Relaxed structures from a DFT study of Ga on Al's site at the prismatic stacking fault on (11-20) in AlN (P63mc)

They can include metastable forms and reference structures, such as a clean host or a free molecule. Learned potentials proposed many of the starting structures, and made any amorphous part.

A guest at one site (Al119GaN120), relaxed in r2SCAN:
240
Lattice="9.9579 0 0 0 10.7633 0 -2.4895 0 23.4933" pbc="T T T"
Al 0.01 0.897 0.716
N 3.089 0.897 0.717
Al 4.989 0.897 0.717
N 8.068 0.898 0.717
N 0.6 4.486 0.716
Al 2.5 4.486 0.717
N 5.579 4.485 0.717
Al 7.479 4.486 0.717
Al 0.01 6.279 0.717
N 3.089 6.279 0.717
Al 4.989 6.279 0.717
N 8.068 6.279 0.717
N 0.6 9.867 0.717
Al 2.5 9.867 0.717
N 5.579 9.867 0.717
Al 7.479 9.867 0.717
N 0.6 1.795 2.268
Al 2.5 1.795 2.269
N 5.579 1.795 2.27
Al 7.479 1.795 2.269
Al 0.01 3.589 2.269
N 3.089 3.589 2.27
Al 4.989 3.588 2.27
N 8.068 3.589 2.27
N 0.6 7.176 2.27
Al 2.5 7.177 2.27
N 5.579 7.176 2.271
Al 7.479 7.177 2.27
Al 0.01 8.97 2.27
N 3.089 8.97 2.271
Al 4.989 8.97 2.27
N 8.068 8.971 2.271
Al 0.01 0.897 3.82
N 3.089 0.899 3.822
Al 4.989 0.897 3.822
N 8.068 0.899 3.822
N 0.6 4.485 3.822
Al 2.5 4.487 3.823
N 5.579 4.485 3.823
Al 7.479 4.487 3.823
Al 0.01 6.279 3.823
N 3.089 6.281 3.824
Al 4.989 6.279 3.824
N 8.068 6.281 3.824
N 0.6 9.867 3.824
Al 2.5 9.868 3.824
N 5.579 9.866 3.824
Al 7.479 9.868 3.824
N 0.599 1.792 5.372
Al 2.5 1.797 5.375
N 5.579 1.792 5.377
Al 7.479 1.798 5.375
Al 0.011 3.587 5.374
N 3.089 3.591 5.378
Al 4.989 3.586 5.377
N 8.068 3.592 5.378
N 0.6 7.175 5.376
Al 2.5 7.179 5.377
N 5.579 7.174 5.378
Al 7.479 7.18 5.377
Al 0.011 8.968 5.378
N 3.089 8.974 5.379
Al 4.989 8.968 5.377
N 8.069 8.974 5.38
Al 0.006 0.886 6.917
N 3.09 0.904 6.927
Al 4.986 0.887 6.924
N 8.066 0.907 6.931
N 0.6 4.482 6.925
Al 2.499 4.497 6.927
N 5.579 4.478 6.93
Al 7.477 4.498 6.926
Al 0.009 6.272 6.925
N 3.09 6.288 6.93
Al 4.988 6.27 6.928
N 8.068 6.289 6.931
N 0.598 9.859 6.935
Al 2.498 9.876 6.93
N 5.579 9.859 6.932
Al 7.477 9.877 6.93
N 0.624 1.81 8.439
Al 2.512 1.817 8.485
N 5.575 1.787 8.477
Al 7.463 1.824 8.477
Al 0.009 3.58 8.481
N 3.098 3.601 8.481
Al 4.988 3.571 8.487
N 8.075 3.599 8.479
N 0.607 7.162 8.478
Al 2.5 7.197 8.487
N 5.588 7.166 8.482
Al 7.48 7.198 8.489
Al 0.011 8.943 8.491
Al 4.989 8.947 8.487
N 3.099 8.977 8.479
N 8.076 8.982 8.485
Ga 0.005 0.921 10.004
Al 4.996 0.892 10.009
N 3.099 0.956 10.009
N 8.015 0.97 10.011
N 0.609 4.422 10.008
N 5.59 4.422 10.009
Al 2.506 4.489 10.008
Al 7.486 4.488 10.008
Al 0.018 6.278 10.009
N 3.1 6.342 10.009
Al 4.996 6.276 10.008
N 8.079 6.342 10.009
N 0.625 9.751 10.028
N 5.583 9.799 10.011
Al 2.513 9.862 10.013
Al 7.476 9.867 10.011
Al 2.521 0.887 11.818
Al 7.47 0.892 11.823
N 5.579 0.957 11.818
N 3.099 4.42 11.812
N 8.079 4.421 11.812
Al 0.017 4.488 11.813
Al 4.996 4.487 11.813
N 0.611 6.34 11.814
Al 2.507 6.275 11.814
N 5.589 6.341 11.812
Al 7.486 6.275 11.813
N 3.107 9.798 11.816
N 8.079 9.808 11.812
Al 0.019 9.864 11.816
Al 4.996 9.865 11.817
N 0.631 0.937 11.853
Al 0.008 1.816 13.346
N 3.099 1.785 13.345
Al 4.988 1.816 13.339
N 8.074 1.785 13.342
N 0.606 3.596 13.34
Al 2.499 3.565 13.334
N 5.587 3.597 13.34
Al 7.478 3.567 13.334
Al 0.011 7.195 13.335
N 3.098 7.165 13.341
Al 4.99 7.196 13.334
N 8.077 7.166 13.339
Al 2.499 8.946 13.336
Al 7.482 8.948 13.334
N 0.607 8.973 13.346
N 5.59 8.977 13.342
N 0.6 0.904 14.897
Al 2.498 0.887 14.895
N 5.58 0.904 14.893
Al 7.477 0.886 14.896
Al 0.009 4.494 14.894
N 3.089 4.476 14.89
Al 4.988 4.494 14.893
N 8.068 4.477 14.89
N 0.6 6.285 14.892
Al 2.499 6.268 14.893
N 5.579 6.286 14.891
Al 7.478 6.269 14.893
Al 0.01 9.874 14.895
N 3.09 9.858 14.891
Al 4.989 9.875 14.894
N 8.069 9.858 14.891
Al 0.011 1.796 16.448
N 3.09 1.791 16.445
Al 4.99 1.796 16.446
N 8.068 1.791 16.444
N 0.6 3.59 16.444
Al 2.5 3.585 16.444
N 5.579 3.59 16.443
Al 7.479 3.585 16.444
Al 0.011 7.177 16.445
N 3.09 7.172 16.443
Al 4.99 7.178 16.444
N 8.069 7.173 16.443
N 0.6 8.971 16.445
Al 2.5 8.966 16.445
N 5.579 8.972 16.443
Al 7.479 8.967 16.444
N 0.6 0.897 18
Al 2.5 0.896 17.999
N 5.579 0.898 17.999
Al 7.479 0.896 17.998
N -1.89 4.484 17.997
Al 0.011 4.486 17.998
N 3.089 4.484 17.998
Al 4.989 4.486 17.997
N 0.6 6.279 17.998
Al 2.5 6.277 17.998
N 5.579 6.279 17.998
Al 7.479 6.278 17.997
N -1.889 9.865 17.998
Al 0.011 9.867 17.999
N 3.09 9.865 17.998
Al 4.99 9.867 17.998
N -1.889 1.794 19.551
Al 0.01 1.794 19.552
N 3.09 1.794 19.551
Al 4.989 1.794 19.551
N 0.6 3.588 19.551
Al 2.5 3.587 19.551
N 5.579 3.588 19.551
Al 7.479 3.588 19.551
N -1.889 7.175 19.55
Al 0.011 7.176 19.551
N 3.09 7.175 19.551
Al 4.989 7.176 19.551
N 0.6 8.97 19.552
Al 2.5 8.969 19.551
N 5.579 8.97 19.551
Al 7.479 8.969 19.551
N 0.6 0.897 21.105
Al 2.5 0.897 21.104
N 5.579 0.897 21.104
Al 7.479 0.897 21.104
N -1.89 4.485 21.104
Al 0.01 4.485 21.104
N 3.089 4.485 21.104
Al 4.989 4.485 21.104
N 0.6 6.279 21.104
Al 2.5 6.279 21.104
N 5.579 6.279 21.104
Al 7.479 6.279 21.104
N -1.89 9.867 21.104
Al 0.01 9.867 21.104
N 3.089 9.867 21.104
Al 4.989 9.867 21.104
N -1.89 1.795 22.657
Al 0.01 1.795 22.657
N 3.089 1.794 22.657
Al 4.989 1.795 22.657
N 0.6 3.588 22.657
Al 2.5 3.588 22.657
N 5.579 3.588 22.657
Al 7.479 3.588 22.657
N -1.89 7.176 22.657
Al 0.01 7.176 22.657
N 3.089 7.176 22.657
Al 4.989 7.176 22.657
N 0.6 8.97 22.658
Al 2.5 8.97 22.657
N 5.579 8.97 22.658
Al 7.479 8.97 22.657

A guest at one site (Al119GaN120), relaxed in r2SCAN:
240
Lattice="9.9579 0 0 0 10.7633 0 -2.4895 0 23.4933" pbc="T T T"
Al 0.011 0.896 0.716
N 3.09 0.897 0.716
Al 4.99 0.896 0.717
N 8.069 0.897 0.716
N 0.6 4.485 0.714
Al 2.5 4.485 0.716
N 5.579 4.485 0.716
Al 7.479 4.485 0.716
Al 0.011 6.278 0.716
N 3.09 6.278 0.717
Al 4.99 6.278 0.717
N 8.069 6.278 0.716
N 0.6 9.866 0.716
Al 2.5 9.866 0.717
N 5.579 9.866 0.717
Al 7.479 9.866 0.717
N 0.6 1.793 2.269
Al 2.5 1.794 2.269
N 5.579 1.793 2.27
Al 7.479 1.794 2.27
Al 0.01 3.587 2.265
N 3.09 3.587 2.268
Al 4.99 3.587 2.269
N 8.068 3.587 2.269
N 0.6 7.175 2.269
Al 2.5 7.176 2.27
N 5.579 7.175 2.27
Al 7.479 7.176 2.27
Al 0.011 8.969 2.269
N 3.09 8.969 2.27
Al 4.99 8.969 2.27
N 8.069 8.97 2.27
Al 0.011 0.896 3.822
N 3.09 0.898 3.822
Al 4.99 0.896 3.823
N 8.069 0.898 3.823
N 0.6 4.483 3.815
Al 2.5 4.485 3.821
N 5.58 4.483 3.822
Al 7.479 4.485 3.821
Al 0.011 6.277 3.821
N 3.09 6.279 3.823
Al 4.99 6.277 3.823
N 8.069 6.279 3.823
N 0.6 9.866 3.822
Al 2.501 9.867 3.823
N 5.579 9.865 3.823
Al 7.479 9.867 3.823
N 0.599 1.79 5.378
Al 2.5 1.795 5.376
N 5.58 1.79 5.378
Al 7.48 1.796 5.377
Al 0.01 3.585 5.366
N 3.092 3.588 5.374
Al 4.989 3.584 5.373
N 8.067 3.591 5.378
N 0.6 7.176 5.373
Al 2.5 7.178 5.376
N 5.58 7.173 5.377
Al 7.479 7.178 5.376
Al 0.011 8.966 5.373
N 3.09 8.972 5.377
Al 4.99 8.967 5.377
N 8.069 8.972 5.378
Al 0.008 0.878 6.924
N 3.092 0.902 6.928
Al 4.988 0.884 6.926
N 8.068 0.904 6.932
N 0.616 4.498 6.89
Al 2.508 4.496 6.923
N 5.57 4.478 6.927
Al 7.465 4.498 6.921
Al 0.008 6.276 6.923
N 3.092 6.29 6.931
Al 4.987 6.272 6.928
N 8.067 6.286 6.931
N 0.6 9.851 6.929
Al 2.499 9.874 6.928
N 5.58 9.856 6.931
Al 7.478 9.874 6.929
N 0.625 1.736 8.482
Al 2.51 1.809 8.488
N 5.578 1.78 8.482
Al 7.467 1.807 8.488
Ga 0.002 3.563 8.484
N 3.095 3.596 8.481
Al 4.989 3.566 8.487
N 8.018 3.597 8.482
N 0.607 7.164 8.481
Al 2.5 7.197 8.488
N 5.588 7.166 8.482
Al 7.48 7.196 8.488
Al 0.011 8.945 8.488
Al 4.99 8.947 8.488
N 3.097 8.979 8.482
N 8.077 8.977 8.482
Al 0.016 0.881 10.013
Al 4.995 0.89 10.011
N 3.102 0.956 10.013
N 8.078 0.958 10.009
N 0.629 4.442 10.037
N 5.577 4.424 10.013
Al 2.519 4.491 10.011
Al 7.471 4.492 10.015
Al 0.019 6.282 10.014
N 3.101 6.347 10.012
Al 4.995 6.28 10.011
N 8.079 6.341 10.011
N 0.61 9.792 10.015
N 5.59 9.8 10.011
Al 2.507 9.866 10.011
Al 7.486 9.866 10.01
Al 2.506 0.892 11.814
Al 7.486 0.893 11.814
N 0.61 0.956 11.815
N 5.59 0.959 11.814
N 3.102 4.427 11.818
N 8.075 4.423 11.815
Al 0.013 4.494 11.825
Al 4.995 4.492 11.818
N 0.609 6.348 11.82
Al 2.505 6.278 11.816
N 5.591 6.345 11.814
Al 7.487 6.279 11.817
N 3.1 9.801 11.815
N 8.079 9.802 11.814
Al 0.018 9.864 11.818
Al 4.996 9.868 11.815
Al 0.01 1.815 13.334
N 3.096 1.785 13.34
Al 4.989 1.815 13.334
N 8.076 1.785 13.34
N 0.607 3.597 13.344
Al 2.499 3.567 13.335
N 5.586 3.597 13.342
Al 7.478 3.566 13.336
Al 0.01 7.199 13.341
N 3.097 7.167 13.343
Al 4.989 7.198 13.336
N 8.076 7.168 13.344
Al 2.5 8.948 13.337
Al 7.478 8.949 13.336
N 0.608 8.979 13.346
N 5.587 8.979 13.342
N 0.6 0.906 14.891
Al 2.498 0.888 14.893
N 5.578 0.906 14.89
Al 7.477 0.888 14.893
Al 0.009 4.494 14.897
N 3.089 4.477 14.892
Al 4.987 4.494 14.894
N 8.068 4.477 14.891
N 0.6 6.286 14.894
Al 2.498 6.269 14.895
N 5.578 6.286 14.891
Al 7.477 6.269 14.895
Al 0.009 9.877 14.896
N 3.089 9.859 14.892
Al 4.988 9.877 14.894
N 8.068 9.859 14.892
Al 0.01 1.797 16.445
N 3.089 1.791 16.443
Al 4.989 1.797 16.444
N 8.068 1.792 16.443
N 0.6 3.59 16.445
Al 2.5 3.585 16.445
N 5.579 3.591 16.443
Al 7.479 3.585 16.445
Al 0.01 7.178 16.446
N 3.089 7.173 16.444
Al 4.989 7.178 16.445
N 8.068 7.173 16.444
N 0.6 8.972 16.444
Al 2.5 8.967 16.445
N 5.579 8.972 16.443
Al 7.479 8.967 16.445
N 0.6 0.898 17.998
Al 2.5 0.896 17.998
N 5.579 0.898 17.997
Al 7.479 0.896 17.997
N -1.89 4.484 17.998
Al 0.01 4.486 17.998
N 3.089 4.484 17.998
Al 4.989 4.486 17.998
N 0.6 6.28 17.999
Al 2.5 6.278 17.998
N 5.579 6.28 17.998
Al 7.479 6.278 17.998
N -1.89 9.866 17.998
Al 0.01 9.868 17.998
N 3.089 9.866 17.998
Al 4.989 9.868 17.998
N -1.89 1.794 19.55
Al 0.01 1.794 19.551
N 3.089 1.794 19.55
Al 4.989 1.794 19.551
N 0.6 3.588 19.551
Al 2.5 3.587 19.551
N 5.579 3.588 19.55
Al 7.479 3.587 19.55
N -1.89 7.176 19.551
Al 0.01 7.176 19.551
N 3.089 7.176 19.551
Al 4.989 7.176 19.551
N 0.6 8.97 19.551
Al 2.5 8.969 19.551
N 5.579 8.97 19.551
Al 7.479 8.969 19.551
N 0.6 0.897 21.104
Al 2.5 0.897 21.104
N 5.579 0.897 21.104
Al 7.479 0.897 21.103
N -1.889 4.485 21.103
Al 0.01 4.485 21.104
N 3.089 4.485 21.104
Al 4.989 4.485 21.103
N 0.6 6.278 21.104
Al 2.5 6.278 21.104
N 5.579 6.279 21.104
Al 7.479 6.278 21.104
N -1.889 9.866 21.104
Al 0.01 9.867 21.104
N 3.089 9.866 21.104
Al 4.989 9.867 21.104
N -1.889 1.794 22.656
Al 0.011 1.794 22.657
N 3.09 1.794 22.657
Al 4.989 1.794 22.657
N 0.6 3.587 22.656
Al 2.5 3.587 22.657
N 5.579 3.587 22.656
Al 7.479 3.587 22.655
N -1.889 7.176 22.656
Al 0.011 7.176 22.657
N 3.09 7.176 22.657
Al 4.989 7.176 22.657
N 0.6 8.969 22.657
Al 2.5 8.969 22.657
N 5.579 8.969 22.657
Al 7.479 8.969 22.657

A guest at one site (Al119GaN120), relaxed in r2SCAN:
240
Lattice="9.9579 0 0 0 10.7633 0 -2.4895 0 23.4933" pbc="T T T"
Al 0.01 0.896 0.712
N 3.09 0.897 0.715
Al 4.989 0.896 0.715
N 8.068 0.897 0.715
N 0.6 4.485 0.715
Al 2.5 4.485 0.716
N 5.579 4.484 0.716
Al 7.479 4.485 0.716
Al 0.01 6.278 0.715
N 3.089 6.278 0.716
Al 4.989 6.278 0.716
N 8.068 6.279 0.716
N 0.6 9.866 0.715
Al 2.5 9.866 0.716
N 5.579 9.866 0.716
Al 7.478 9.866 0.716
N 0.6 1.793 2.263
Al 2.5 1.794 2.268
N 5.579 1.793 2.268
Al 7.479 1.794 2.268
Al 0.011 3.587 2.267
N 3.089 3.588 2.27
Al 4.989 3.587 2.269
N 8.068 3.588 2.269
N 0.6 7.176 2.268
Al 2.5 7.176 2.269
N 5.579 7.175 2.27
Al 7.478 7.176 2.269
Al 0.01 8.969 2.268
N 3.089 8.97 2.269
Al 4.989 8.969 2.269
N 8.068 8.97 2.27
Al 0.009 0.896 3.813
N 3.091 0.896 3.819
Al 4.988 0.895 3.82
N 8.067 0.899 3.823
N 0.6 4.487 3.818
Al 2.5 4.486 3.822
N 5.579 4.484 3.822
Al 7.479 4.486 3.822
Al 0.01 6.278 3.82
N 3.09 6.28 3.822
Al 4.989 6.277 3.823
N 8.068 6.28 3.822
N 0.598 9.865 3.823
Al 2.499 9.867 3.823
N 5.579 9.865 3.823
Al 7.479 9.867 3.824
N 0.616 1.813 5.34
Al 2.509 1.798 5.373
N 5.569 1.793 5.375
Al 7.466 1.8 5.37
Al 0.009 3.593 5.372
N 3.091 3.595 5.378
Al 4.988 3.589 5.376
N 8.067 3.591 5.378
N 0.6 7.167 5.376
Al 2.5 7.176 5.376
N 5.579 7.171 5.378
Al 7.479 7.176 5.377
Al 0.009 8.958 5.372
N 3.091 8.97 5.375
Al 4.988 8.964 5.375
N 8.067 8.972 5.379
Ga 0 0.885 6.928
N 3.087 0.905 6.932
Al 4.987 0.887 6.929
N 8.009 0.905 6.932
N 0.598 4.475 6.931
Al 2.498 4.495 6.929
N 5.579 4.477 6.932
Al 7.477 4.494 6.929
Al 0.009 6.268 6.929
N 3.088 6.287 6.932
Al 4.987 6.269 6.929
N 8.068 6.286 6.932
N 0.616 9.812 6.932
Al 2.508 9.871 6.929
N 5.569 9.854 6.932
Al 7.464 9.868 6.929
N 0.624 1.807 8.521
Al 2.509 1.818 8.493
N 5.577 1.787 8.486
Al 7.466 1.819 8.496
Al 0.009 3.574 8.493
N 3.099 3.601 8.483
Al 4.988 3.57 8.489
N 8.075 3.597 8.483
N 0.608 7.161 8.485
Al 2.5 7.196 8.49
N 5.587 7.165 8.483
Al 7.479 7.195 8.489
Al 0.009 8.94 8.494
Al 4.988 8.945 8.491
N 3.099 8.976 8.486
N 8.075 8.978 8.481
Al 0.015 0.893 10.018
Al 4.995 0.892 10.012
N 3.102 0.958 10.013
N 8.077 0.96 10.01
N 0.61 4.427 10.013
N 5.59 4.422 10.011
Al 2.506 4.489 10.01
Al 7.486 4.489 10.01
Al 0.017 6.276 10.012
N 3.101 6.342 10.011
Al 4.996 6.275 10.01
N 8.079 6.343 10.011
N 0.609 9.803 10.011
N 5.59 9.802 10.011
Al 2.506 9.869 10.009
Al 7.486 9.869 10.009
Al 2.507 0.892 11.815
Al 7.485 0.892 11.815
N 0.61 0.956 11.818
N 5.59 0.958 11.814
N 3.1 4.422 11.813
N 8.079 4.422 11.814
Al 0.017 4.489 11.816
Al 4.996 4.488 11.814
N 0.61 6.343 11.815
Al 2.507 6.276 11.815
N 5.589 6.342 11.813
Al 7.485 6.276 11.815
N 3.099 9.801 11.814
N 8.079 9.802 11.813
Al 0.018 9.867 11.816
Al 4.996 9.868 11.814
Al 0.01 1.815 13.336
N 3.097 1.784 13.341
Al 4.989 1.815 13.334
N 8.076 1.785 13.34
N 0.608 3.596 13.341
Al 2.5 3.566 13.334
N 5.586 3.596 13.34
Al 7.479 3.566 13.334
Al 0.01 7.197 13.336
N 3.097 7.166 13.341
Al 4.989 7.197 13.335
N 8.076 7.166 13.341
Al 2.5 8.947 13.335
Al 7.479 8.948 13.334
N 0.608 8.977 13.342
N 5.586 8.978 13.341
N 0.6 0.904 14.891
Al 2.498 0.887 14.893
N 5.579 0.904 14.89
Al 7.477 0.887 14.893
Al 0.009 4.494 14.893
N 3.089 4.476 14.89
Al 4.988 4.494 14.893
N 8.068 4.476 14.89
N 0.6 6.286 14.891
Al 2.498 6.268 14.893
N 5.579 6.286 14.89
Al 7.477 6.268 14.893
Al 0.009 9.876 14.894
N 3.089 9.858 14.89
Al 4.988 9.876 14.893
N 8.068 9.858 14.89
Al 0.01 1.796 16.444
N 3.089 1.791 16.442
Al 4.989 1.796 16.444
N 8.068 1.791 16.442
N 0.6 3.59 16.442
Al 2.5 3.585 16.444
N 5.579 3.59 16.442
Al 7.479 3.585 16.443
Al 0.01 7.177 16.444
N 3.089 7.172 16.442
Al 4.989 7.177 16.444
N 8.068 7.172 16.442
N 0.6 8.971 16.443
Al 2.5 8.966 16.444
N 5.579 8.972 16.442
Al 7.479 8.966 16.443
N 0.6 0.897 17.997
Al 2.5 0.895 17.997
N 5.579 0.897 17.997
Al 7.479 0.895 17.996
N -1.89 4.483 17.996
Al 0.01 4.485 17.997
N 3.089 4.483 17.997
Al 4.989 4.485 17.996
N 0.6 6.279 17.997
Al 2.5 6.277 17.997
N 5.579 6.279 17.997
Al 7.479 6.277 17.997
N -1.89 9.865 17.996
Al 0.01 9.867 17.997
N 3.089 9.865 17.997
Al 4.989 9.867 17.997
N -1.89 1.793 19.549
Al 0.01 1.794 19.55
N 3.089 1.793 19.549
Al 4.989 1.794 19.55
N 0.6 3.588 19.55
Al 2.5 3.587 19.55
N 5.579 3.588 19.549
Al 7.479 3.587 19.549
N -1.89 7.175 19.549
N 3.089 7.175 19.55
Al 4.989 7.175 19.55
N 0.6 8.969 19.55
Al 2.5 8.969 19.55
N 5.579 8.969 19.549
Al 7.479 8.969 19.55
Al 0.01 7.176 19.55
N 0.6 0.896 21.102
Al 2.5 0.896 21.103
N 5.579 0.897 21.102
Al 7.479 0.896 21.102
N -1.89 4.485 21.102
Al 0.01 4.485 21.103
N 3.089 4.484 21.103
Al 4.989 4.485 21.103
N 0.6 6.278 21.103
Al 2.5 6.278 21.103
N 5.579 6.278 21.103
Al 7.479 6.278 21.103
N -1.89 9.866 21.102
Al 0.01 9.866 21.103
N 3.089 9.866 21.103
Al 4.989 9.866 21.103
N -1.89 1.794 22.654
Al 0.01 1.794 22.655
N 3.089 1.794 22.655
Al 4.989 1.794 22.655
N 0.6 3.588 22.656
Al 2.5 3.587 22.656
N 5.579 3.588 22.656
Al 7.479 3.588 22.655
N -1.89 7.175 22.655
Al 0.01 7.175 22.656
N 3.089 7.175 22.656
Al 4.989 7.175 22.656
N 0.6 8.969 22.656
Al 2.5 8.969 22.656
N 5.579 8.969 22.656
Al 7.479 8.969 22.655

A guest at one site (Al119GaN120), relaxed in r2SCAN:
240
Lattice="9.9579 0 0 0 10.7633 0 -2.4895 0 23.4933" pbc="T T T"
Al 0.011 0.896 0.715
N 3.089 0.896 0.716
Al 4.989 0.896 0.716
N 8.069 0.897 0.717
N 0.6 4.484 0.71
Al 2.5 4.484 0.715
N 5.58 4.484 0.715
Al 7.479 4.484 0.715
Al 0.011 6.278 0.715
N 3.09 6.278 0.716
Al 4.99 6.277 0.716
N 8.069 6.278 0.716
N 0.6 9.867 0.715
Al 2.5 9.866 0.716
N 5.579 9.866 0.716
Al 7.479 9.866 0.716
N 0.599 1.792 2.27
Al 2.5 1.793 2.27
N 5.58 1.792 2.27
Al 7.479 1.793 2.271
Al 0.009 3.586 2.26
N 3.092 3.585 2.267
Al 4.988 3.585 2.267
N 8.067 3.588 2.271
N 0.6 7.178 2.266
Al 2.5 7.176 2.269
N 5.58 7.175 2.27
Al 7.479 7.176 2.269
Al 0.01 8.968 2.267
N 3.09 8.969 2.269
Al 4.99 8.968 2.27
N 8.068 8.969 2.27
Al 0.009 0.887 3.819
N 3.092 0.895 3.821
Al 4.988 0.892 3.822
N 8.067 0.897 3.825
N 0.616 4.505 3.785
Al 2.51 4.487 3.82
N 5.569 4.485 3.821
Al 7.466 4.489 3.818
Al 0.01 6.285 3.819
N 3.092 6.283 3.824
Al 4.988 6.28 3.824
N 8.067 6.279 3.824
N 0.6 9.858 3.821
Al 2.5 9.865 3.823
N 5.58 9.863 3.824
Al 7.479 9.865 3.824
N 0.617 1.744 5.38
Al 2.51 1.79 5.378
N 5.57 1.785 5.38
Al 7.466 1.787 5.379
Ga 0.003 3.584 5.378
N 3.087 3.59 5.38
Al 4.989 3.584 5.379
N 8.01 3.59 5.38
N 0.599 7.17 5.38
Al 2.5 7.177 5.379
N 5.58 7.172 5.38
Al 7.479 7.176 5.379
Al 0.011 8.965 5.379
N 3.089 8.972 5.38
Al 4.99 8.966 5.379
N 8.069 8.971 5.38
Al 0.008 0.877 6.935
N 3.091 0.901 6.936
Al 4.987 0.883 6.933
N 8.067 0.903 6.932
Al 2.508 4.496 6.934
N 5.569 4.478 6.937
Al 7.465 4.497 6.937
Al 0.008 6.276 6.935
N 3.091 6.29 6.933
Al 4.987 6.271 6.931
N 8.067 6.286 6.934
N 0.6 9.851 6.936
Al 2.499 9.874 6.931
N 5.579 9.855 6.933
Al 7.478 9.873 6.931
N 0.616 4.497 6.973
N 0.607 1.783 8.483
Al 2.5 1.814 8.49
N 5.587 1.783 8.484
Al 7.479 1.814 8.489
Al 0.009 3.564 8.499
N 3.099 3.594 8.488
Al 4.989 3.564 8.493
N 8.075 3.596 8.483
N 0.608 7.168 8.489
Al 2.5 7.197 8.491
N 5.587 7.166 8.485
Al 7.479 7.196 8.491
Al 0.011 8.947 8.493
Al 4.99 8.947 8.491
N 3.098 8.977 8.485
N 8.076 8.978 8.484
Al 0.018 0.893 10.011
Al 4.996 0.893 10.01
N 3.1 0.959 10.011
N 8.079 0.96 10.011
N 0.611 4.418 10.018
N 5.591 4.42 10.012
Al 2.507 4.485 10.012
Al 7.486 4.487 10.012
Al 0.018 6.273 10.012
N 3.1 6.34 10.011
Al 4.996 6.274 10.01
N 8.08 6.34 10.011
N 0.611 9.804 10.012
N 5.59 9.803 10.011
Al 2.507 9.869 10.01
Al 7.486 9.869 10.01
Al 2.507 0.893 11.815
Al 7.486 0.894 11.814
N 0.611 0.96 11.814
N 5.59 0.96 11.814
N 3.101 4.421 11.815
N 8.079 4.421 11.815
Al 0.017 4.488 11.819
Al 4.997 4.487 11.816
N 0.611 6.342 11.815
Al 2.507 6.275 11.815
N 5.59 6.341 11.814
Al 7.486 6.275 11.815
N 3.1 9.803 11.814
N 8.079 9.803 11.814
Al 0.018 9.869 11.815
Al 4.996 9.869 11.815
Al 0.011 1.815 13.335
N 3.097 1.784 13.341
Al 4.99 1.815 13.334
N 8.076 1.785 13.341
N 0.608 3.596 13.343
Al 2.501 3.566 13.335
N 5.587 3.596 13.341
Al 7.479 3.566 13.335
Al 0.011 7.197 13.335
N 3.098 7.166 13.341
Al 4.99 7.197 13.334
N 8.076 7.166 13.341
Al 2.5 8.947 13.335
Al 7.479 8.948 13.334
N 0.608 8.978 13.341
N 5.587 8.978 13.34
N 0.6 0.904 14.891
Al 2.499 0.886 14.893
N 5.579 0.904 14.89
Al 7.478 0.887 14.893
Al 0.009 4.494 14.894
N 3.09 4.476 14.891
Al 4.988 4.494 14.893
N 8.069 4.476 14.89
N 0.6 6.286 14.891
Al 2.499 6.268 14.893
N 5.579 6.286 14.89
Al 7.478 6.268 14.893
Al 0.009 9.876 14.893
N 3.09 9.858 14.89
Al 4.988 9.876 14.893
N 8.068 9.858 14.89
Al 0.011 1.796 16.444
N 3.09 1.791 16.443
Al 4.99 1.796 16.444
N 8.069 1.791 16.442
N 0.6 3.59 16.443
Al 2.5 3.585 16.444
N 5.579 3.59 16.442
Al 7.479 3.585 16.444
Al 0.011 7.178 16.444
N 3.09 7.172 16.443
Al 4.99 7.177 16.444
N 8.069 7.172 16.442
N 0.6 8.972 16.443
Al 2.5 8.966 16.444
N 5.579 8.972 16.442
Al 7.479 8.966 16.444
N 0.6 0.897 17.997
Al 2.5 0.895 17.997
N 5.579 0.897 17.997
Al 7.479 0.895 17.997
N -1.889 4.483 17.996
Al 0.011 4.485 17.997
N 3.09 4.483 17.997
Al 4.99 4.485 17.997
N 0.6 6.279 17.997
Al 2.5 6.277 17.997
N 5.579 6.279 17.997
Al 7.479 6.277 17.996
N -1.889 9.865 17.997
Al 0.011 9.867 17.997
N 3.09 9.865 17.997
Al 4.99 9.867 17.997
N -1.889 1.793 19.549
N 3.09 1.793 19.55
N 0.6 3.587 19.549
Al 2.5 3.587 19.55
N 5.579 3.587 19.549
Al 7.479 3.587 19.549
N -1.889 7.175 19.549
N 3.09 7.175 19.55
N 0.6 8.969 19.55
N 5.579 8.969 19.55
Al 7.479 8.968 19.55
Al 0.011 1.794 19.55
Al 4.99 1.794 19.55
Al 0.011 7.175 19.55
Al 4.99 7.175 19.55
Al 2.5 8.968 19.55
N 0.6 0.896 21.103
Al 2.5 0.896 21.103
N 5.579 0.896 21.103
Al 7.479 0.896 21.103
N -1.889 4.484 21.101
Al 0.011 4.484 21.102
N 3.09 4.484 21.103
Al 4.989 4.484 21.103
N 0.6 6.278 21.103
Al 2.5 6.278 21.103
N 5.579 6.278 21.103
Al 7.479 6.278 21.102
N -1.889 9.866 21.103
Al 0.011 9.866 21.103
N 3.09 9.866 21.103
Al 4.99 9.866 21.103
N -1.889 1.793 22.655
Al 0.011 1.793 22.656
N 3.09 1.793 22.656
Al 4.989 1.793 22.656
N 0.601 3.587 22.655
Al 2.5 3.587 22.656
N 5.579 3.587 22.655
Al 7.479 3.587 22.652
N -1.889 7.175 22.655
Al 0.011 7.175 22.656
N 3.09 7.175 22.657
Al 4.99 7.175 22.656
N 0.6 8.969 22.656
Al 2.5 8.969 22.657
N 5.579 8.969 22.657
Al 7.479 8.969 22.656
